Relaxed point defects in Zn19S18 (P3m1)

Each is one defect in a periodic cell, named by the atoms that it adds and removes. Nearby atoms may have rearranged, and its site needn't be the most stable one. Unless it was free, the lattice is the bulk crystal's, which may come from another functional.

One Zn vacancy (S126Zn132), relaxed in r2SCAN:
258
Lattice="-9.5197 -3.2977 0 7.6158 -6.5955 0 0 0 58.5466" pbc="T T T"
Zn 3.753 -6.631 0.037
Zn -3.795 -6.544 0.041
Zn -0.003 -6.53 0.037
Zn -5.674 -3.334 0.041
Zn -1.955 -3.312 0.041
Zn 1.962 -3.328 0.037
Zn 3.716 -6.595 2.439
Zn -3.836 -6.518 2.442
Zn 0.046 -6.516 2.439
Zn -1.957 -3.361 2.442
Zn 1.95 -3.377 2.439
Zn -5.631 -3.312 2.442
S 0 0 4.533
S -3.803 -6.595 4.771
S -0.002 -6.605 4.767
S 3.818 -6.592 4.767
S -5.714 -3.302 4.771
S -1.906 -3.294 4.771
S 1.896 -3.291 4.767
Zn -1.906 -7.818 5.491
Zn -7.722 -4.334 5.491
Zn -1.796 -1.039 5.491
Zn 1.915 -7.694 5.552
Zn -3.808 -4.397 5.566
Zn -0.005 -4.407 5.552
Zn 3.802 -4.388 5.552
S -1.903 -7.702 7.835
S -7.623 -4.394 7.835
S -1.898 -1.095 7.835
S 1.904 -7.696 7.871
S -3.808 -4.397 7.879
S -0.001 -4.396 7.871
S 3.809 -4.397 7.871
Zn -0.01 -8.801 8.638
Zn -5.727 -5.489 8.637
Zn -1.902 -5.513 8.637
Zn 5.723 -5.501 8.638
Zn -3.794 -2.189 8.637
Zn -0.001 -2.186 8.638
Zn 1.904 -5.496 8.651
S -0.001 -8.795 10.97
S -5.716 -5.494 10.97
S -1.904 -5.5 10.97
S 1.904 -5.496 10.979
S 5.713 -5.496 10.97
S -3.804 -2.196 10.97
S 0 -2.197 10.97
Zn -3.811 -6.595 11.753
Zn -0.001 -6.598 11.758
Zn 3.811 -6.595 11.758
Zn -5.71 -3.296 11.753
Zn -1.903 -3.3 11.753
Zn 1.902 -3.295 11.758
Zn 0 0 11.757
S -3.809 -6.595 14.085
S 0 -6.596 14.089
S 3.809 -6.595 14.089
S -5.711 -3.297 14.085
S -1.904 -3.299 14.085
S 1.904 -3.297 14.089
S 0 0 14.088
Zn -1.905 -7.694 14.871
Zn 1.904 -7.695 14.872
Zn -7.615 -4.396 14.871
Zn -3.808 -4.397 14.87
Zn 0 -4.397 14.872
Zn 3.808 -4.397 14.872
Zn -1.903 -1.101 14.871
S -1.904 -7.695 17.203
S 1.904 -7.695 17.203
S -7.615 -4.397 17.203
S -3.808 -4.397 17.202
S 0 -4.397 17.203
S 3.808 -4.397 17.203
S -1.904 -1.1 17.203
Zn 0 -8.794 17.987
Zn -5.712 -5.496 17.987
Zn -1.904 -5.496 17.987
Zn 1.904 -5.496 17.987
Zn 5.712 -5.497 17.987
Zn -3.808 -2.199 17.987
Zn 0 -2.198 17.987
S 0 -8.794 20.319
S -5.712 -5.496 20.319
S -1.904 -5.496 20.319
S 1.904 -5.496 20.319
S 5.712 -5.496 20.319
S -3.808 -2.199 20.319
S 0 -2.198 20.319
Zn -3.808 -6.596 21.103
Zn 0 -6.595 21.103
Zn 3.808 -6.596 21.103
Zn -5.712 -3.298 21.103
Zn -1.904 -3.298 21.103
Zn 1.904 -3.298 21.103
Zn 0 0 21.103
S -3.808 -6.595 23.435
S 0 -6.595 23.435
S 3.808 -6.596 23.435
S -5.712 -3.298 23.435
S -1.904 -3.298 23.435
S 1.904 -3.298 23.435
S 0 0 23.435
Zn -1.904 -7.695 24.219
Zn 1.904 -7.695 24.219
Zn -7.616 -4.397 24.219
Zn -3.808 -4.397 24.219
Zn 0 -4.397 24.219
Zn 3.808 -4.397 24.219
Zn -1.904 -1.099 24.219
S -1.904 -7.695 26.551
S 1.904 -7.695 26.551
S -7.616 -4.397 26.551
S -3.808 -4.397 26.551
S 0 -4.397 26.551
S 3.808 -4.397 26.551
S -1.904 -1.099 26.551
Zn 0 -8.794 27.335
Zn -5.712 -5.496 27.335
Zn -1.904 -5.496 27.335
Zn 1.904 -5.496 27.335
Zn 5.712 -5.496 27.335
Zn -3.808 -2.198 27.335
Zn 0 -2.198 27.335
S 0 -8.794 29.667
S -5.712 -5.496 29.667
S -1.904 -5.496 29.667
S 1.904 -5.496 29.667
S 5.712 -5.496 29.667
S -3.808 -2.198 29.667
S 0 -2.199 29.667
Zn -3.808 -6.595 30.451
Zn 0 -6.595 30.451
Zn 3.808 -6.595 30.451
Zn -5.712 -3.298 30.451
Zn -1.904 -3.298 30.451
Zn 1.904 -3.298 30.451
Zn 0 0 30.451
S -3.808 -6.595 32.783
S 0 -6.595 32.783
S 3.808 -6.595 32.783
S -5.712 -3.298 32.783
S -1.904 -3.298 32.783
S 1.904 -3.298 32.783
S 0 0 32.783
Zn -1.904 -7.695 33.567
Zn 1.904 -7.695 33.567
Zn -7.616 -4.397 33.567
Zn -3.808 -4.397 33.567
Zn 0 -4.397 33.567
Zn 3.808 -4.397 33.567
Zn -1.904 -1.099 33.567
S -1.904 -7.695 35.899
S 1.904 -7.695 35.899
S -7.616 -4.397 35.899
S -3.808 -4.397 35.899
S 0 -4.397 35.899
S 3.808 -4.397 35.899
S -1.904 -1.099 35.899
Zn 0 -8.794 36.683
Zn -5.712 -5.496 36.683
Zn -1.904 -5.496 36.683
Zn 1.904 -5.496 36.683
Zn 5.712 -5.496 36.683
Zn -3.808 -2.198 36.683
Zn 0 -2.198 36.683
S 0 -8.794 39.014
S -5.712 -5.496 39.014
S -1.904 -5.496 39.014
S 1.904 -5.496 39.014
S 5.712 -5.496 39.014
S -3.808 -2.198 39.014
S 0 -2.198 39.014
Zn -3.808 -6.595 39.798
Zn 0 -6.595 39.798
Zn 3.808 -6.595 39.798
Zn -5.712 -3.298 39.798
Zn -1.904 -3.298 39.798
Zn 1.904 -3.298 39.798
Zn 0 0 39.798
S -3.808 -6.596 42.13
S 0 -6.595 42.13
S 3.808 -6.596 42.13
S -5.712 -3.298 42.13
S -1.904 -3.298 42.13
S 1.904 -3.298 42.13
S 0 0 42.13
Zn -1.904 -7.695 42.914
Zn 1.904 -7.695 42.914
Zn -7.616 -4.397 42.914
Zn -3.808 -4.397 42.913
Zn 0 -4.397 42.914
Zn 3.808 -4.397 42.914
Zn -1.904 -1.099 42.914
S -1.904 -7.694 45.245
S 1.904 -7.694 45.245
S -7.615 -4.397 45.245
S -3.808 -4.397 45.245
S 0 -4.397 45.245
S 3.808 -4.397 45.245
S -1.904 -1.099 45.245
Zn 0 -8.794 46.029
Zn -5.711 -5.497 46.029
Zn -1.904 -5.496 46.029
Zn 1.904 -5.496 46.031
Zn 5.712 -5.496 46.029
Zn -3.808 -2.199 46.029
Zn 0 -2.198 46.029
S -0.001 -8.794 48.36
S -5.711 -5.497 48.36
S -1.903 -5.495 48.36
S 1.904 -5.496 48.362
S 5.713 -5.497 48.36
S -3.81 -2.199 48.36
S 0 -2.198 48.36
Zn -3.806 -6.596 49.144
Zn -0.001 -6.596 49.144
Zn 3.809 -6.596 49.144
Zn -5.714 -3.299 49.144
Zn -1.905 -3.295 49.144
Zn 1.904 -3.296 49.144
Zn 0 0 49.147
S -3.804 -6.597 51.474
S -0.003 -6.598 51.475
S 3.811 -6.597 51.475
S -5.715 -3.301 51.474
S -1.905 -3.294 51.474
S 1.903 -3.294 51.475
S 0 0 51.478
Zn -1.904 -7.697 52.269
Zn 1.905 -7.696 52.251
Zn -7.618 -4.395 52.269
Zn -3.808 -4.397 52.256
Zn -0.001 -4.397 52.251
Zn 3.809 -4.396 52.251
Zn -1.902 -1.098 52.269
S -1.905 -7.703 54.604
S 1.916 -7.692 54.579
S -7.623 -4.392 54.604
S -3.808 -4.397 54.582
S -0.004 -4.409 54.579
S 3.8 -4.387 54.579
S -1.896 -1.096 54.604
Zn 0.028 -8.777 55.375
Zn -5.71 -5.489 55.38
Zn -1.911 -5.498 55.38
Zn 1.904 -5.496 55.374
Zn 5.683 -5.48 55.375
Zn -3.803 -2.204 55.38
Zn 0.001 -2.231 55.375
S 0.039 -8.766 57.732
S -5.706 -5.5 57.696
S -1.904 -5.489 57.696
S 1.904 -5.496 57.685
S 5.668 -5.476 57.732
S -3.815 -2.202 57.696
S 0.005 -2.246 57.732
Zn 0 0 57.932
